Relaxed structures from a DFT study of these cases:
- MoCl5 adsorbed on α-cristobalite SiO2(101) with 4.9 Si-H per nm²
- the reaction Si-H* + MoCl5 → Si-Cl* + MoHCl4 on α-cristobalite SiO2(101) with 4.9 Si-H per nm²
- the reaction Si-H* + MoCl5 → Si-MoCl4* + HCl on α-cristobalite SiO2(101) with 4.9 Si-H per nm²

They can include metastable forms and reference structures, such as a clean host or a free molecule. Learned potentials proposed many of the starting structures, and made any amorphous part.

A slab (Cl5H16MoO56Si32, net moment 1 μB), relaxed in r2SCAN+rVV10 with the first 40 atoms held:
110
Lattice="12.8567 0 0 -2.0524 12.6918 0 0 0 27.5" pbc="T T F"
H 7.08 2.814 6
H 3.353 5.987 6
H -0.375 9.16 6
H 8.755 12.333 6
H 1.73 0.184 6.474
H 10.859 3.357 6.474
H 7.132 6.53 6.474
H 3.405 9.703 6.474
O 5.86 1.102 7.332
O 2.133 4.275 7.332
O 11.262 7.448 7.332
O 7.535 10.621 7.332
Si 6.589 2.542 7.355
Si 2.862 5.715 7.355
Si -0.866 8.888 7.355
Si 8.264 12.061 7.355
Si 2.254 0.294 7.843
O 9.266 0.518 7.774
Si 11.383 3.467 7.843
O 5.539 3.691 7.774
Si 7.656 6.64 7.843
O 1.812 6.864 7.774
Si 3.929 9.813 7.843
O 10.942 10.037 7.774
O 0 2.816 7.898
O 9.129 5.989 7.898
O 5.402 9.162 7.898
O 1.675 12.335 7.898
Si 5.232 0.017 8.345
O 2.383 1.84 8.29
Si 1.505 3.19 8.345
O 11.512 5.013 8.29
Si 10.634 6.363 8.345
O 7.785 8.186 8.29
Si 6.907 9.536 8.345
O 4.058 11.358 8.29
O 7.806 2.577 8.414
O 4.078 5.75 8.414
O 0.351 8.923 8.414
O 9.48 12.096 8.414
Si 9.104 1.719 8.844
Si 5.376 4.892 8.846
Si 1.649 8.065 8.845
Si 10.778 11.238 8.845
O 10.408 2.673 8.865
O 6.68 5.846 8.865
O 2.953 9.019 8.865
O -0.774 12.192 8.865
O 5.261 0.643 9.835
O 1.539 3.821 9.834
O 10.665 6.992 9.835
O 6.944 10.16 9.836
O 8.906 1.117 10.327
O 5.171 4.301 10.332
O 1.445 7.473 10.33
O 10.573 10.645 10.33
Si 4.695 0.376 11.321
O 0.218 2.119 11.312
Si 0.97 3.55 11.318
O 9.332 5.3 11.317
Si 10.096 6.724 11.319
O 5.616 8.466 11.327
Si 6.371 9.894 11.318
O 1.89 11.638 11.331
O 3.658 1.543 11.73
O -0.071 4.714 11.726
O 9.064 7.898 11.727
O 5.333 11.067 11.711
Si 9.51 1.291 11.815
Si 5.772 4.46 11.824
Si 2.045 7.631 11.822
Si -1.679 10.806 11.82
O 10.976 0.626 11.92
O 7.237 3.789 11.912
O 3.512 6.962 11.908
O -0.215 10.132 11.907
O 9.645 2.847 12.222
O 5.921 6.014 12.246
O 2.195 9.185 12.245
O -1.524 12.36 12.236
Si 12.492 1.014 12.343
Si 8.748 4.189 12.342
Si 5.021 7.356 12.348
Si 1.294 10.526 12.349
O 5.901 0.41 12.398
O 2.168 3.576 12.402
O 11.294 6.744 12.404
O 7.568 9.928 12.406
O 8.517 0.524 12.834
Si 3.485 2.73 12.826
O 4.781 3.699 12.844
Si -0.244 5.899 12.825
O 1.051 6.871 12.838
Si 8.888 9.082 12.824
O 10.179 10.058 12.844
Si 5.162 12.248 12.811
H 12.561 1.528 13.719
H 8.798 4.706 13.717
H 5.064 7.871 13.724
H 1.334 11.037 13.727
H 3.305 2.183 14.174
H -0.421 5.353 14.173
H 8.71 8.537 14.174
H 4.992 11.696 14.158
Cl 8.498 12.259 15.269
Cl 7.5 2.197 15.471
Cl 10.646 2.801 15.501
Mo 9.285 1.102 16.273
Cl 5.829 12.159 17.1
Cl 9.859 1.631 18.364

A slab (Cl5H16MoO56Si32, net moment 1 μB), relaxed in r2SCAN+rVV10 with the first 40 atoms held:
110
Lattice="12.8567 0 0 -2.0524 12.6918 0 0 0 27.5" pbc="T T F"
H 7.08 2.814 6
H 3.353 5.987 6
H -0.375 9.16 6
H 8.755 12.333 6
H 1.73 0.184 6.474
H 10.859 3.357 6.474
H 7.132 6.53 6.474
H 3.405 9.703 6.474
O 5.86 1.102 7.332
O 2.133 4.275 7.332
O 11.262 7.448 7.332
O 7.535 10.621 7.332
Si 6.589 2.542 7.355
Si 2.862 5.715 7.355
Si -0.866 8.888 7.355
Si 8.264 12.061 7.355
Si 2.254 0.294 7.843
O 9.266 0.518 7.774
Si 11.383 3.467 7.843
O 5.539 3.691 7.774
Si 7.656 6.64 7.843
O 1.812 6.864 7.774
Si 3.929 9.813 7.843
O 10.942 10.037 7.774
O 0 2.816 7.898
O 9.129 5.989 7.898
O 5.402 9.162 7.898
O 1.675 12.335 7.898
Si 5.232 0.017 8.345
O 2.383 1.84 8.29
Si 1.505 3.19 8.345
O 11.512 5.013 8.29
Si 10.634 6.363 8.345
O 7.785 8.186 8.29
Si 6.907 9.536 8.345
O 4.058 11.358 8.29
O 7.806 2.577 8.414
O 4.078 5.75 8.414
O 0.351 8.923 8.414
O 9.48 12.096 8.414
Si 9.104 1.719 8.846
Si 5.377 4.891 8.843
Si 1.648 8.065 8.843
Si 10.779 11.239 8.845
O 10.408 2.673 8.865
O 6.678 5.85 8.866
O 2.955 9.017 8.865
O -0.774 12.192 8.865
O 5.265 0.655 9.83
O 1.536 3.817 9.835
O 10.674 6.993 9.833
O 6.93 10.15 9.843
O 8.903 1.124 10.33
O 5.18 4.289 10.326
O 1.443 7.463 10.324
O 10.573 10.647 10.33
Si 4.7 0.387 11.316
O 0.223 2.128 11.341
Si 0.978 3.557 11.326
O 9.342 5.297 11.309
Si 10.1 6.725 11.316
Si 6.385 9.913 11.341
O 1.899 11.648 11.313
O 5.613 8.487 11.376
O 3.651 1.543 11.726
O -0.056 4.727 11.733
O 9.063 7.896 11.713
O 5.351 11.08 11.745
Si 9.514 1.289 11.818
Si 5.79 4.434 11.815
Si 2.033 7.643 11.816
Si -1.67 10.806 11.817
O 10.977 0.613 11.9
O 7.261 3.785 11.904
O 3.501 6.961 11.902
O -0.202 10.139 11.887
O 9.677 2.846 12.223
O 5.924 6.002 12.213
O 2.21 9.199 12.201
O -1.521 12.36 12.238
Si 12.484 1.007 12.349
Si 8.772 4.183 12.338
Si 5.013 7.321 12.304
Si 1.305 10.536 12.329
O 5.905 0.425 12.392
O 2.186 3.593 12.4
O 11.291 6.745 12.408
O 7.593 9.929 12.41
O 8.517 0.548 12.846
Si 3.492 2.73 12.826
O 4.806 3.674 12.832
Si -0.241 5.911 12.83
O 1.039 6.9 12.839
Si 8.908 9.071 12.826
O 10.203 10.041 12.84
Si 5.165 12.274 12.835
H 12.52 1.509 13.73
H 8.826 4.693 13.714
H 5.057 7.81 13.72
H 1.346 11.04 13.709
H 3.306 2.186 14.174
H -0.412 5.365 14.179
H 8.74 8.508 14.167
H 4.97 11.741 14.184
Cl 3.509 5.795 15.119
Cl 3.085 8.911 15.404
Cl 6.643 6.177 15.466
Cl 6.204 9.317 15.714
Mo 4.822 7.5 15.912
Cl 4.631 7.279 18.086

A slab (Cl5H16MoO56Si32, net moment 1 μB), relaxed in r2SCAN+rVV10 with the first 40 atoms held:
110
Lattice="12.8567 0 0 -2.0524 12.6918 0 0 0 27.5" pbc="T T F"
H 7.08 2.814 6
H 3.353 5.987 6
H -0.375 9.16 6
H 8.755 12.333 6
H 1.73 0.184 6.474
H 10.859 3.357 6.474
H 7.132 6.53 6.474
H 3.405 9.703 6.474
O 5.86 1.102 7.332
O 2.133 4.275 7.332
O 11.262 7.448 7.332
O 7.535 10.621 7.332
Si 6.589 2.542 7.355
Si 2.862 5.715 7.355
Si -0.866 8.888 7.355
Si 8.264 12.061 7.355
Si 2.254 0.294 7.843
O 9.266 0.518 7.774
Si 11.383 3.467 7.843
O 5.539 3.691 7.774
Si 7.656 6.64 7.843
O 1.812 6.864 7.774
Si 3.929 9.813 7.843
O 10.942 10.037 7.774
O 0 2.816 7.898
O 9.129 5.989 7.898
O 5.402 9.162 7.898
O 1.675 12.335 7.898
Si 5.232 0.017 8.345
O 2.383 1.84 8.29
Si 1.505 3.19 8.345
O 11.512 5.013 8.29
Si 10.634 6.363 8.345
O 7.785 8.186 8.29
Si 6.907 9.536 8.345
O 4.058 11.358 8.29
O 7.806 2.577 8.414
O 4.078 5.75 8.414
O 0.351 8.923 8.414
O 9.48 12.096 8.414
Si 9.104 1.718 8.847
Si 5.376 4.892 8.846
Si 1.651 8.067 8.842
Si 10.778 11.237 8.846
O 10.407 2.675 8.865
O 6.68 5.846 8.865
O 2.954 9.02 8.866
O -0.775 12.192 8.865
O 5.266 0.642 9.835
O 1.532 3.82 9.836
O 10.651 6.993 9.834
O 6.942 10.169 9.831
O 8.912 1.121 10.332
O 5.172 4.298 10.33
O 1.456 7.474 10.33
O 10.58 10.634 10.328
Si 4.715 0.366 11.326
O 0.25 2.09 11.324
Si 0.995 3.52 11.326
Si 10.099 6.721 11.324
O 5.676 8.451 11.336
Si 6.399 9.896 11.324
O 1.92 11.622 11.333
O 9.383 5.278 11.355
O 3.672 1.524 11.743
O 5.344 11.043 11.741
Si 9.527 1.271 11.821
Si 5.798 4.441 11.814
O -0.067 4.67 11.756
Si 2.097 7.628 11.805
O 9.062 7.87 11.764
Si -1.654 10.781 11.813
O 10.995 0.603 11.895
O 7.265 3.77 11.868
O 3.561 6.962 11.87
O -0.186 10.112 11.877
O 9.673 2.824 12.246
O 5.957 5.992 12.244
O -1.503 12.333 12.236
Si 12.505 0.982 12.346
Si 5.066 7.34 12.343
O 2.222 9.172 12.253
Si 1.313 10.512 12.345
O 5.925 0.402 12.397
O 2.203 3.573 12.392
Si 8.763 4.159 12.355
O 11.346 6.779 12.363
O 7.614 9.951 12.387
O 8.539 0.505 12.84
Si 3.511 2.719 12.833
O 4.814 3.678 12.839
Si -0.206 5.929 12.751
O 1.116 6.83 12.816
Si 8.905 9.081 12.84
O 10.225 10.015 12.842
Si 5.183 12.24 12.828
H 12.554 1.49 13.722
H 8.768 4.659 13.734
H 5.086 7.845 13.724
H 1.333 11.021 13.723
H -0.431 5.402 14.126
H 3.324 2.182 14.183
H 8.695 8.565 14.194
H 4.996 11.704 14.18
Cl 11.301 3.44 15.632
Cl 10.355 6.464 15.715
Cl 1.478 4.409 15.827
Cl 0.493 7.428 15.965
Mo -0.543 5.403 16.269
Cl -0.672 5.278 18.457

A slab (Cl5H16MoO56Si32, net moment 1 μB), relaxed in r2SCAN+rVV10 with the first 40 atoms held:
110
Lattice="12.8567 0 0 -2.0524 12.6918 0 0 0 27.5" pbc="T T F"
H 7.08 2.814 6
H 3.353 5.987 6
H -0.375 9.16 6
H 8.755 12.333 6
H 1.73 0.184 6.474
H 10.859 3.357 6.474
H 7.132 6.53 6.474
H 3.405 9.703 6.474
O 5.86 1.102 7.332
O 2.133 4.275 7.332
O 11.262 7.448 7.332
O 7.535 10.621 7.332
Si 6.589 2.542 7.355
Si 2.862 5.715 7.355
Si -0.866 8.888 7.355
Si 8.264 12.061 7.355
Si 2.254 0.294 7.843
O 9.266 0.518 7.774
Si 11.383 3.467 7.843
O 5.539 3.691 7.774
Si 7.656 6.64 7.843
O 1.812 6.864 7.774
Si 3.929 9.813 7.843
O 10.942 10.037 7.774
O 0 2.816 7.898
O 9.129 5.989 7.898
O 5.402 9.162 7.898
O 1.675 12.335 7.898
Si 5.232 0.017 8.345
O 2.383 1.84 8.29
Si 1.505 3.19 8.345
O 11.512 5.013 8.29
Si 10.634 6.363 8.345
O 7.785 8.186 8.29
Si 6.907 9.536 8.345
O 4.058 11.358 8.29
O 7.806 2.577 8.414
O 4.078 5.75 8.414
O 0.351 8.923 8.414
O 9.48 12.096 8.414
Si 9.104 1.719 8.846
Si 5.377 4.89 8.842
Si 1.649 8.064 8.844
Si 10.778 11.239 8.845
O 10.407 2.673 8.865
O 6.677 5.85 8.866
O 2.954 9.017 8.865
O -0.774 12.192 8.864
O 5.266 0.655 9.83
O 1.535 3.817 9.835
O 10.669 6.994 9.833
O 6.935 10.158 9.839
O 8.901 1.123 10.329
O 5.179 4.281 10.322
O 1.453 7.456 10.324
O 10.568 10.649 10.329
Si 4.694 0.401 11.317
Si 0.975 3.567 11.328
O 9.337 5.304 11.312
Si 10.095 6.731 11.318
O 5.592 8.5 11.345
Si 6.376 9.922 11.331
O 1.87 11.673 11.314
O 0.213 2.142 11.35
O 3.663 1.574 11.723
O -0.052 4.746 11.728
O 9.059 7.902 11.717
O 5.344 11.09 11.733
Si 9.509 1.291 11.818
Si 5.789 4.44 11.808
Si 2.028 7.656 11.819
Si -1.684 10.814 11.819
O 10.972 0.615 11.903
O 7.258 3.79 11.91
O 3.496 6.977 11.938
O -0.218 10.143 11.896
O 9.674 2.849 12.218
O 5.929 6.016 12.175
O 2.201 9.218 12.176
O -1.526 12.369 12.234
Si 8.771 4.186 12.338
Si 5.02 7.331 12.282
Si 1.29 10.55 12.324
O 5.894 0.421 12.398
Si 12.478 1.015 12.354
O 2.183 3.606 12.402
O 11.286 6.753 12.41
O 7.572 9.922 12.412
O 8.508 0.553 12.844
Si 3.492 2.752 12.831
O 4.801 3.705 12.84
Si -0.243 5.923 12.832
O 1.031 6.924 12.845
Si 8.895 9.077 12.83
O 10.183 10.056 12.84
Si 5.16 12.275 12.834
H 12.512 1.51 13.737
H 8.831 4.69 13.716
H 5.134 7.837 13.694
H 1.343 11.041 13.708
H 3.31 2.199 14.175
H -0.411 5.371 14.179
H 8.726 8.517 14.173
H 4.975 11.727 14.18
Cl 3.206 8.927 15.225
Cl 3.511 5.725 15.329
Cl 6.712 6.243 15.296
Mo 4.905 7.527 15.771
Cl 6.293 9.368 16.006
Cl 4.694 7.283 17.977

A slab (Cl5H16MoO56Si32, net moment 1 μB), relaxed in r2SCAN+rVV10 with the first 40 atoms held:
110
Lattice="12.8567 0 0 -2.0524 12.6918 0 0 0 27.5" pbc="T T F"
H 7.08 2.814 6
H 3.353 5.987 6
H -0.375 9.16 6
H 8.755 12.333 6
H 1.73 0.184 6.474
H 10.859 3.357 6.474
H 7.132 6.53 6.474
H 3.405 9.703 6.474
O 5.86 1.102 7.332
O 2.133 4.275 7.332
O 11.262 7.448 7.332
O 7.535 10.621 7.332
Si 6.589 2.542 7.355
Si 2.862 5.715 7.355
Si -0.866 8.888 7.355
Si 8.264 12.061 7.355
Si 2.254 0.294 7.843
O 9.266 0.518 7.774
Si 11.383 3.467 7.843
O 5.539 3.691 7.774
Si 7.656 6.64 7.843
O 1.812 6.864 7.774
Si 3.929 9.813 7.843
O 10.942 10.037 7.774
O 0 2.816 7.898
O 9.129 5.989 7.898
O 5.402 9.162 7.898
O 1.675 12.335 7.898
Si 5.232 0.017 8.345
O 2.383 1.84 8.29
Si 1.505 3.19 8.345
O 11.512 5.013 8.29
Si 10.634 6.363 8.345
O 7.785 8.186 8.29
Si 6.907 9.536 8.345
O 4.058 11.358 8.29
O 7.806 2.577 8.414
O 4.078 5.75 8.414
O 0.351 8.923 8.414
O 9.48 12.096 8.414
Si 9.104 1.719 8.846
Si 5.376 4.892 8.845
Si 1.65 8.065 8.845
Si 10.778 11.239 8.844
O 10.408 2.673 8.865
O 6.68 5.846 8.865
O 2.953 9.02 8.865
O -0.774 12.192 8.865
O 5.266 0.646 9.834
O 1.536 3.813 9.837
O 10.665 6.988 9.836
O 6.941 10.164 9.835
O 8.9 1.125 10.33
O 5.17 4.296 10.328
O 1.453 7.473 10.332
O 10.569 10.646 10.329
Si 4.696 0.368 11.317
O 0.216 2.111 11.326
Si 0.971 3.54 11.322
O 9.353 5.278 11.323
Si 10.1 6.711 11.32
O 5.625 8.451 11.308
Si 6.371 9.884 11.317
O 1.889 11.629 11.301
O 3.656 1.531 11.731
O -0.068 4.707 11.73
O 9.057 7.873 11.73
O 5.328 11.043 11.732
Si 9.501 1.276 11.823
Si 5.777 4.448 11.818
Si 2.053 7.63 11.825
Si -1.681 10.8 11.818
O 10.968 0.607 11.906
O 7.244 3.779 11.898
O 3.52 6.965 11.919
O -0.215 10.129 11.898
O 5.929 6.002 12.239
O 2.191 9.184 12.25
O -1.533 12.351 12.249
Si 12.476 1.003 12.347
O 9.65 2.828 12.251
Si 8.751 4.172 12.344
Si 5.037 7.349 12.341
Si 1.294 10.531 12.333
O 5.893 0.387 12.402
O 2.172 3.568 12.403
O 11.302 6.746 12.401
O 7.571 9.911 12.402
O 8.507 0.51 12.836
Si 3.489 2.72 12.827
O 4.786 3.686 12.837
Si -0.238 5.895 12.823
O 1.057 6.865 12.837
Si 8.887 9.064 12.82
O 10.187 10.029 12.835
Si 5.158 12.234 12.825
H 12.517 1.517 13.724
H 8.788 4.69 13.719
H 5.105 7.87 13.713
H 1.335 11.061 13.703
H 3.31 2.175 14.176
H -0.425 5.353 14.173
H 8.716 8.522 14.172
H 4.98 11.69 14.175
Cl -0.689 8.669 15.136
Cl 3.095 8.996 15.661
Cl 1.377 6.434 16.379
Mo 1.041 8.709 16.515
Cl 0.912 10.996 16.797
Cl 0.773 8.482 18.727

A slab (Cl5H16MoO56Si32, net moment 1 μB), relaxed in r2SCAN+rVV10 with the first 40 atoms held:
110
Lattice="12.8567 0 0 -2.0524 12.6918 0 0 0 27.5" pbc="T T F"
H 7.08 2.814 6
H 3.353 5.987 6
H -0.375 9.16 6
H 8.755 12.333 6
H 1.73 0.184 6.474
H 10.859 3.357 6.474
H 7.132 6.53 6.474
H 3.405 9.703 6.474
O 5.86 1.102 7.332
O 2.133 4.275 7.332
O 11.262 7.448 7.332
O 7.535 10.621 7.332
Si 6.589 2.542 7.355
Si 2.862 5.715 7.355
Si -0.866 8.888 7.355
Si 8.264 12.061 7.355
Si 2.254 0.294 7.843
O 9.266 0.518 7.774
Si 11.383 3.467 7.843
O 5.539 3.691 7.774
Si 7.656 6.64 7.843
O 1.812 6.864 7.774
Si 3.929 9.813 7.843
O 10.942 10.037 7.774
O 0 2.816 7.898
O 9.129 5.989 7.898
O 5.402 9.162 7.898
O 1.675 12.335 7.898
Si 5.232 0.017 8.345
O 2.383 1.84 8.29
Si 1.505 3.19 8.345
O 11.512 5.013 8.29
Si 10.634 6.363 8.345
O 7.785 8.186 8.29
Si 6.907 9.536 8.345
O 4.058 11.358 8.29
O 7.806 2.577 8.414
O 4.078 5.75 8.414
O 0.351 8.923 8.414
O 9.48 12.096 8.414
Si 9.104 1.719 8.845
Si 5.378 4.894 8.842
Si 1.649 8.065 8.846
Si 10.779 11.238 8.845
O 10.408 2.673 8.866
O 6.681 5.848 8.865
O 2.953 9.019 8.865
O -0.774 12.192 8.865
O 5.264 0.642 9.837
O 1.536 3.812 9.838
O 10.666 6.99 9.835
O 6.934 10.155 9.839
O 8.899 1.123 10.329
O 5.18 4.301 10.326
O 1.445 7.471 10.331
O 10.574 10.643 10.329
Si 4.694 0.354 11.318
O 0.206 2.102 11.308
Si 0.963 3.53 11.319
O 9.349 5.278 11.31
Si 10.101 6.71 11.32
O 5.629 8.442 11.333
Si 6.373 9.876 11.325
O 1.909 11.606 11.309
O 3.638 1.501 11.733
O -0.075 4.694 11.732
O 9.059 7.87 11.737
O 5.332 11.04 11.737
Si 9.502 1.274 11.82
Si 5.777 4.447 11.818
Si 2.049 7.615 11.823
Si -1.675 10.796 11.818
O 10.965 0.599 11.908
O 7.246 3.783 11.915
O 3.516 6.947 11.901
O -0.208 10.127 11.898
O 9.654 2.827 12.244
O -1.529 12.349 12.245
Si 12.476 0.998 12.34
Si 8.761 4.174 12.338
O 5.917 5.993 12.27
O 2.195 9.166 12.258
Si 1.302 10.513 12.34
O 5.894 0.39 12.404
O 2.16 3.546 12.406
O 11.301 6.733 12.403
Si 5.021 7.34 12.358
O 7.578 9.913 12.403
O 8.504 0.517 12.837
Si 3.479 2.7 12.819
O 4.78 3.657 12.806
Si -0.241 5.883 12.827
O 1.058 6.847 12.837
Si 8.895 9.066 12.825
O 10.192 10.031 12.835
Si 5.16 12.234 12.824
H 12.521 1.521 13.713
H 8.822 4.694 13.713
H 5.052 7.867 13.729
H 1.341 11.043 13.711
H 3.318 2.164 14.175
H -0.423 5.341 14.176
H 8.719 8.53 14.178
H 4.981 11.7 14.178
Cl 6.611 2.635 15.232
Cl 7.211 6.432 15.748
Cl 4.39 4.99 15.768
Mo 6.508 4.442 16.507
Cl 8.623 4.09 17.352
Cl 5.698 4.314 18.588

A slab (Cl4H15MoO56Si32, net moment 1 μB), relaxed in r2SCAN+rVV10 with the first 40 atoms held:
108
Lattice="12.8567 0 0 -2.0524 12.6918 0 0 0 27.5" pbc="T T F"
H 7.08 2.814 6
H 3.353 5.987 6
H -0.375 9.16 6
H 8.755 12.333 6
H 1.73 0.184 6.474
H 10.859 3.357 6.474
H 7.132 6.53 6.474
H 3.405 9.703 6.474
O 5.86 1.102 7.332
O 2.133 4.275 7.332
O 11.262 7.448 7.332
O 7.535 10.621 7.332
Si 6.589 2.542 7.355
Si 2.862 5.715 7.355
Si -0.866 8.888 7.355
Si 8.264 12.061 7.355
Si 2.254 0.295 7.843
O 9.267 0.518 7.773
Si 11.383 3.467 7.843
O 5.539 3.691 7.773
Si 7.656 6.64 7.843
O 1.812 6.864 7.773
Si 3.929 9.813 7.843
O 10.941 10.037 7.773
O 0 2.816 7.898
O 9.129 5.989 7.898
O 5.402 9.162 7.898
O 1.675 12.335 7.898
Si 5.232 0.017 8.345
O 2.383 1.84 8.29
Si 1.505 3.19 8.345
O 11.512 5.013 8.29
Si 10.634 6.363 8.345
O 7.785 8.186 8.29
Si 6.907 9.536 8.345
O 4.058 11.358 8.29
O 7.806 2.577 8.414
O 4.078 5.75 8.414
O 0.351 8.923 8.414
O 9.481 12.096 8.414
Si 9.105 1.722 8.839
Si 5.376 4.892 8.845
Si 1.649 8.065 8.846
Si 10.778 11.237 8.846
O 10.409 2.674 8.866
O 6.68 5.847 8.864
O 2.953 9.02 8.864
O -0.774 12.192 8.865
O 5.257 0.636 9.84
O 1.541 3.821 9.833
O 10.665 6.991 9.834
O 6.94 10.155 9.838
O 8.908 1.134 10.329
O 5.177 4.289 10.327
O 1.451 7.47 10.331
O 10.568 10.647 10.33
Si 4.676 0.361 11.318
O 0.277 2.099 11.334
Si 0.996 3.546 11.326
O 9.365 5.278 11.319
Si 10.107 6.713 11.322
O 5.613 8.465 11.344
Si 6.385 9.881 11.326
O 1.886 11.619 11.328
O 3.653 1.531 11.74
O -0.062 4.691 11.741
O 9.063 7.871 11.739
O 5.357 11.071 11.717
Si 9.559 1.3 11.793
Si 5.795 4.445 11.813
Si 2.056 7.618 11.823
Si -1.673 10.783 11.818
O 11.015 0.626 11.865
O 7.264 3.778 11.882
O 3.523 6.949 11.902
O -0.211 10.102 11.877
O 5.939 6.001 12.228
Si 12.521 0.994 12.348
O 9.675 2.838 12.258
Si 8.763 4.179 12.347
O 2.202 9.171 12.251
Si 1.288 10.505 12.346
O -1.507 12.332 12.253
O 5.887 0.387 12.4
O 2.205 3.597 12.397
O 11.313 6.74 12.397
Si 5.03 7.336 12.353
O 7.582 9.911 12.407
O 8.553 0.497 12.795
Si 3.505 2.73 12.832
O 4.815 3.676 12.837
Si -0.233 5.888 12.829
O 1.067 6.851 12.838
Si 8.897 9.06 12.836
O 10.196 10.022 12.839
Si 5.147 12.244 12.802
H 12.54 1.507 13.725
H 8.796 4.701 13.719
H 5.074 7.825 13.737
H 1.297 11.024 13.72
H 3.317 2.19 14.181
H -0.42 5.351 14.179
H 8.717 8.515 14.183
Cl 4.418 10.829 14.573
Cl 8.173 12.06 15.119
Mo 5.988 12.579 15.096
Cl 7.386 2.036 15.156
Cl 5.4 12.018 17.227

A slab (Cl4H15MoO56Si32, net moment 3 μB), relaxed in r2SCAN+rVV10 with the first 40 atoms held:
108
Lattice="12.8567 0 0 -2.0524 12.6918 0 0 0 27.5" pbc="T T F"
H 7.08 2.814 6
H 3.353 5.987 6
H -0.375 9.16 6
H 8.755 12.333 6
H 1.73 0.184 6.474
H 10.859 3.357 6.474
H 7.132 6.53 6.474
H 3.405 9.703 6.474
O 5.86 1.102 7.332
O 2.133 4.275 7.332
O 11.262 7.448 7.332
O 7.535 10.621 7.332
Si 6.589 2.542 7.355
Si 2.862 5.715 7.355
Si -0.866 8.888 7.355
Si 8.264 12.061 7.355
Si 2.254 0.294 7.843
O 9.266 0.518 7.774
Si 11.383 3.467 7.843
O 5.539 3.691 7.774
Si 7.656 6.64 7.843
O 1.812 6.864 7.774
Si 3.929 9.813 7.843
O 10.942 10.037 7.774
O 0 2.816 7.898
O 9.129 5.989 7.898
O 5.402 9.162 7.898
O 1.675 12.335 7.898
Si 5.232 0.017 8.345
O 2.383 1.84 8.29
Si 1.505 3.19 8.345
O 11.512 5.013 8.29
Si 10.634 6.363 8.345
O 7.785 8.186 8.29
Si 6.907 9.536 8.345
O 4.058 11.358 8.29
O 7.806 2.577 8.414
O 4.078 5.75 8.414
O 0.351 8.923 8.414
O 9.48 12.096 8.414
Si 9.104 1.718 8.849
Si 5.375 4.893 8.846
Si 1.649 8.065 8.846
Si 10.779 11.237 8.844
O 10.407 2.671 8.867
O 6.679 5.848 8.863
O 2.953 9.021 8.864
O -0.774 12.191 8.865
O 5.246 0.654 9.831
O 1.546 3.834 9.826
O 10.663 7 9.83
O 6.958 10.157 9.836
O 8.925 1.117 10.349
O 5.165 4.304 10.328
O 1.448 7.481 10.333
O 10.569 10.636 10.324
Si 4.664 0.413 11.312
O 0.192 2.157 11.285
Si 0.957 3.582 11.307
O 9.29 5.36 11.328
Si 10.087 6.762 11.319
Si 6.398 9.916 11.323
O 5.585 8.53 11.375
O 1.886 11.668 11.359
O 3.655 1.586 11.738
O -0.074 4.759 11.696
O 9.077 7.962 11.712
O 5.391 11.149 11.665
Si 9.553 1.361 11.821
Si 5.763 4.489 11.82
Si 2.041 7.648 11.828
Si -1.672 10.825 11.807
O 7.224 3.815 11.901
O 3.508 6.983 11.92
O -0.213 10.141 11.896
O 10.991 0.667 11.987
O 9.648 2.915 12.182
O 5.929 6.053 12.207
O 2.201 9.207 12.237
O -1.5 12.387 12.171
Si 12.536 1.046 12.349
O 5.91 0.456 12.358
O 2.141 3.597 12.405
Si 8.722 4.239 12.355
O 11.286 6.774 12.402
Si 5.014 7.376 12.368
O 7.579 9.972 12.418
Si 1.287 10.538 12.361
Si 5.172 12.328 12.717
Si 3.47 2.776 12.841
O 4.746 3.765 12.836
Si -0.254 5.922 12.82
O 1.039 6.9 12.842
Si 8.905 9.123 12.834
O 8.528 0.604 12.885
O 10.186 10.11 12.852
H -0.162 1.542 13.715
H 8.781 4.731 13.734
H 1.317 11.037 13.742
H 5.062 7.856 13.756
H 3.298 2.222 14.184
H -0.431 5.354 14.157
H 8.722 8.566 14.176
Cl 4.96 11.504 14.607
Cl 6.862 2.279 15.052
Cl 10.473 2.186 15.344
Mo 8.62 0.837 15.358
Cl 8.722 0.104 17.506
